Relaxed structures from a DFT study of interstitial Cl in amorphous In-Ga-Zn oxide (In:Ga:Zn = 3:1:1)

They can include metastable forms and reference structures, such as a clean host or a free molecule. Learned potentials proposed many of the starting structures, and made any amorphous part.

A periodic cell (ClGa14In42O98Zn14, charge -1), relaxed in r2SCAN:
169
Lattice="13.0071 0 0 0 13.0071 0 0 0 13.0071" pbc="T T T"
O 3.145 5.777 0.012
O 8.192 8.305 0.309
O 3.641 11.314 0.294
O 10.363 5.721 0.495
Ga 5.004 5.942 0.511
O 6.421 10.325 0.515
Ga 1.845 6.92 0.625
Ga 11.646 7.078 0.641
Zn 11.513 10.35 0.63
O 6.937 5.474 0.749
Zn 8.406 10.289 0.736
O 9.037 0.736 0.831
Ga 8.011 2.201 0.879
In 3.234 3.455 0.879
O 1.154 3.775 0.944
In 12.562 2.382 0.99
In 1.853 10.341 0.975
Ga 3.283 0.355 1.271
O 5.37 7.631 1.268
O 1.575 12.607 1.289
O 12.039 8.705 1.524
Ga 5.058 10.974 1.484
O 6.271 2.301 1.558
O 4.481 4.77 2.002
In 7.424 7.279 1.988
O 11.578 11.763 2.103
Zn 10.02 0.021 2.258
O 8.619 3.388 2.256
O 11.757 3.687 2.363
In 6.556 4.221 2.404
In 10.087 4.996 2.44
O 1.819 6.728 2.445
O 8.872 11.236 2.393
O 4.689 12.625 2.352
O 3.385 1.938 2.535
O 11.915 6.413 2.664
In 0.451 5.013 2.812
O 1.132 10.104 2.868
O 4.339 10.056 2.894
O 0.266 1.552 3.037
O 9.094 6.712 3.058
In 0.404 12.186 3.151
In 5.489 1.406 3.274
Ga 12.284 8.135 3.263
In 3.528 5.899 3.476
O 6.362 6.052 3.49
O 7.47 8.981 3.518
Zn 10.538 10.913 3.565
O 10.318 1.149 3.814
Ga 1.998 1.705 3.775
O 2.117 4.269 3.781
In 7.584 11.282 4.033
O 2.183 12.866 4.003
O 7.258 0.43 4.062
Zn 2.145 8.998 4.14
In 11.832 2.664 4.246
In 5.489 8.738 4.166
O 10.967 9.15 4.167
In 8.625 2.403 4.26
O 6.544 3.164 4.304
In 3.896 11.706 4.356
O 9.977 4.084 4.483
O 3.665 7.784 4.471
In 9.184 8.091 4.585
O 0.348 8.139 4.819
O 12.201 11.739 4.844
O 12.614 4.591 5.005
O 4.718 0.602 5.117
O 5.802 10.69 5.108
O 9.325 11.534 5.154
O 4.207 5.242 5.358
In 6.295 5.172 5.352
O 2.7 10.389 5.382
Zn 10.796 0.013 5.489
O 1.889 2.17 5.552
Ga 10.934 5.145 5.685
O 10.479 6.917 5.795
In 12.433 9.921 5.752
In 2.046 4.336 5.897
O 6.12 7.423 5.901
In 6.804 0.794 6.145
O 11.819 1.731 6.11
O 8.678 1.715 6.252
O 8.611 9.004 6.444
O 1.966 6.346 6.548
In 3.958 7.03 6.585
In 3.556 1.42 6.695
Ga 0.552 7.402 6.784
O 7.065 4.367 7.017
Zn 5.513 10.65 7.085
Zn 0.371 1.93 7.197
Ga 7.293 7.921 7.216
O 0.725 9.153 7.223
In 9.112 11.154 7.226
O 3.531 3.537 7.296
O 10.484 4.433 7.345
O 11.028 10.003 7.298
O 7.046 12.076 7.348
In 2.429 10.412 7.417
O 10.557 12.767 7.52
O 5.499 1.654 7.555
In 10.285 1.955 7.645
O 0.799 3.926 7.618
O 4.051 11.939 7.633
In 10.318 7.967 7.676
O 3.813 8.851 7.721
O 12.265 6.822 8.019
O 8.493 6.85 8.083
O 0.94 11.745 8.108
O 2.01 1.386 8.197
In 5.416 3.906 8.277
O 4.975 6.162 8.276
O 6.386 9.175 8.256
Zn 11.996 11.607 8.253
In 12.129 4.582 8.622
In 8.494 4.829 8.565
O 12.064 2.357 8.9
In 5.593 12.975 8.893
In 2.244 3.315 9.032
O 9.31 2.989 9.15
O 8.854 10.779 9.276
In 4.839 7.921 9.382
In 1.988 12.802 9.552
O 10.354 8.405 9.736
Ga 7.258 10.071 9.686
O 6.869 4.206 9.766
O 4.134 3.406 9.931
O 6.398 1.426 10.134
O 11.939 11.173 10.14
O 5.98 11.289 10.058
O 3.047 7.111 10.22
O 3.902 0.191 10.327
In 12.155 7.45 10.349
O 11.887 5.412 10.487
O 0.75 8.682 10.53
Zn 10.258 10.345 10.539
In 8.288 1.935 10.551
O 2.283 10.765 10.614
O 1.724 4.364 10.716
O 9.948 0.716 10.799
In 11.852 1.595 10.846
O 7.353 8.618 10.783
O 0.701 0.594 10.948
O 8.924 5.641 10.942
Ga 0.416 10.458 10.853
In 3.663 5.253 11.002
Ga 2.562 8.637 11.121
O 4.459 9.197 11.132
In 4.343 11.356 11.332
In 4.805 1.955 11.425
In 9.14 7.65 11.479
In 7.052 4.854 11.706
O 5.526 6.453 11.654
Zn 10.438 4.719 11.829
Zn 0.332 4.639 11.982
O 11.832 3.317 12.134
O 11.099 8.024 12.126
O 8.147 3.09 12.284
O 4.878 3.901 12.412
In 6.062 8.514 12.46
O 9.929 10.84 12.508
Zn 10.029 12.801 12.474
Cl 6.121 0.054 12.662
O 0.224 10.801 12.675
Zn 0.518 12.79 12.675
O 3.302 1.565 12.891
O 0.243 6.372 12.929
O 11.857 0.719 12.99
O 2.322 8.577 12.979

A periodic cell (ClGa14In42O98Zn14, charge -1), relaxed in HSE06:
169
Lattice="13.0071 0 0 0 13.0071 0 0 0 13.0071" pbc="T T T"
O 11.88 0.759 0.004
O 2.304 8.518 0.022
O 3.162 5.779 0.051
O 3.646 11.233 0.241
O 8.2 8.297 0.301
O 10.382 5.72 0.517
Ga 5.028 5.948 0.544
O 6.428 10.315 0.492
Ga 11.652 7.075 0.636
Zn 11.535 10.348 0.625
Ga 1.832 6.866 0.691
Zn 8.407 10.294 0.724
O 9.035 0.736 0.829
O 6.944 5.453 0.76
Ga 8.006 2.196 0.877
In 3.236 3.462 0.905
In 12.574 2.413 1
O 1.167 3.779 1.013
In 1.876 10.34 0.955
Ga 3.255 0.412 1.311
O 5.409 7.635 1.273
O 1.588 12.607 1.269
Ga 5.067 11.011 1.432
O 12.014 8.689 1.539
O 6.28 2.287 1.582
O 4.488 4.777 2.029
In 7.45 7.27 1.982
O 11.581 11.762 2.099
Zn 10.016 0.025 2.261
O 8.623 3.379 2.255
O 4.67 12.65 2.317
O 11.744 3.675 2.383
In 6.566 4.204 2.409
In 10.083 4.992 2.448
O 8.869 11.237 2.402
O 1.798 6.695 2.494
O 3.372 1.958 2.569
O 11.92 6.39 2.684
O 1.174 10.129 2.839
In 0.432 4.988 2.872
O 4.398 10.105 2.876
O 9.125 6.731 3.043
O 0.26 1.557 3.064
In 0.409 12.177 3.131
In 5.493 1.401 3.289
Ga 12.24 8.106 3.277
In 3.507 5.887 3.489
O 6.443 6.011 3.49
O 7.474 8.968 3.514
Zn 10.539 10.9 3.554
O 10.302 1.147 3.824
Ga 1.985 1.697 3.804
O 2.102 4.281 3.838
In 7.6 11.29 4.042
O 2.18 12.858 3.982
O 7.245 0.421 4.087
In 5.495 8.773 4.144
Zn 2.139 9.013 4.142
O 10.937 9.135 4.17
In 8.615 2.401 4.265
In 11.807 2.65 4.255
O 6.544 3.148 4.305
In 3.906 11.717 4.327
O 3.686 7.792 4.426
O 9.95 4.082 4.486
In 9.157 8.084 4.591
O 0.332 8.168 4.807
O 12.199 11.718 4.819
O 12.572 4.566 5.016
O 4.703 0.604 5.113
O 5.832 10.706 5.093
O 9.326 11.521 5.167
In 6.29 5.175 5.342
O 4.215 5.261 5.354
O 2.776 10.379 5.373
Zn 10.804 -0.001 5.49
O 1.909 2.173 5.575
Ga 10.903 5.143 5.682
In 12.39 9.912 5.74
O 10.45 6.913 5.796
In 2.074 4.347 5.932
O 6.116 7.444 5.867
O 11.813 1.733 6.122
In 6.811 0.801 6.161
O 8.68 1.715 6.248
O 1.968 6.372 6.516
In 3.962 7.063 6.539
O 8.591 8.99 6.454
In 3.575 1.439 6.704
Ga 0.572 7.439 6.793
O 7.042 4.365 7
Zn 5.554 10.709 7.063
Zn 0.38 1.96 7.193
Ga 7.258 7.915 7.219
O 0.724 9.197 7.189
In 9.116 11.149 7.235
O 3.549 3.557 7.307
O 11.01 9.984 7.289
O 10.473 4.475 7.362
In 2.432 10.456 7.392
O 7.064 12.097 7.365
O 10.561 12.751 7.525
O 5.501 1.644 7.556
O 0.822 3.956 7.646
O 4.073 11.934 7.633
In 10.282 1.922 7.651
In 10.286 7.958 7.668
O 3.709 8.811 7.736
O 12.275 6.86 8.012
O 0.95 11.82 8.018
O 8.469 6.839 8.069
O 2.028 1.427 8.2
O 5.019 6.21 8.207
O 6.342 9.173 8.247
Zn 12.028 11.586 8.238
In 5.417 3.957 8.284
In 8.479 4.816 8.52
In 12.126 4.601 8.601
O 12.035 2.398 8.9
In 5.58 12.986 8.915
In 2.269 3.332 9.044
O 9.247 2.959 9.096
In 4.765 7.917 9.336
O 8.823 10.763 9.274
In 1.951 12.849 9.535
O 10.345 8.39 9.724
Ga 7.218 10.067 9.678
O 6.87 4.27 9.762
O 4.166 3.4 9.925
O 11.98 11.068 10.102
O 5.923 11.267 10.056
O 6.41 1.416 10.154
O 3.062 6.956 10.223
O 3.894 0.22 10.315
In 12.158 7.484 10.315
O 11.939 5.442 10.462
Zn 10.255 10.358 10.521
O 2.234 10.941 10.529
In 8.292 1.933 10.552
O 0.824 8.649 10.552
O 9.971 0.754 10.808
O 1.774 4.267 10.786
O 7.346 8.636 10.796
Ga 0.473 10.434 10.849
O 0.658 0.616 10.928
In 11.857 1.647 10.852
O 8.941 5.66 10.974
In 3.702 5.166 11.072
O 4.365 9.135 11.102
Ga 2.568 8.397 11.205
In 4.245 11.328 11.263
In 4.801 1.929 11.436
In 9.141 7.666 11.476
In 7.083 4.871 11.71
O 5.537 6.433 11.701
Zn 10.475 4.768 11.831
Zn 0.339 4.66 11.956
O 11.845 3.345 12.137
O 11.116 7.999 12.102
O 8.111 3.075 12.275
O 4.862 3.863 12.436
In 6.057 8.511 12.453
O 9.948 10.852 12.501
Zn 10.05 12.823 12.477
Cl 6.092 0.04 12.659
O 0.252 10.79 12.664
Zn 0.515 12.794 12.657
O 3.295 1.585 12.914
O 0.249 6.357 12.95
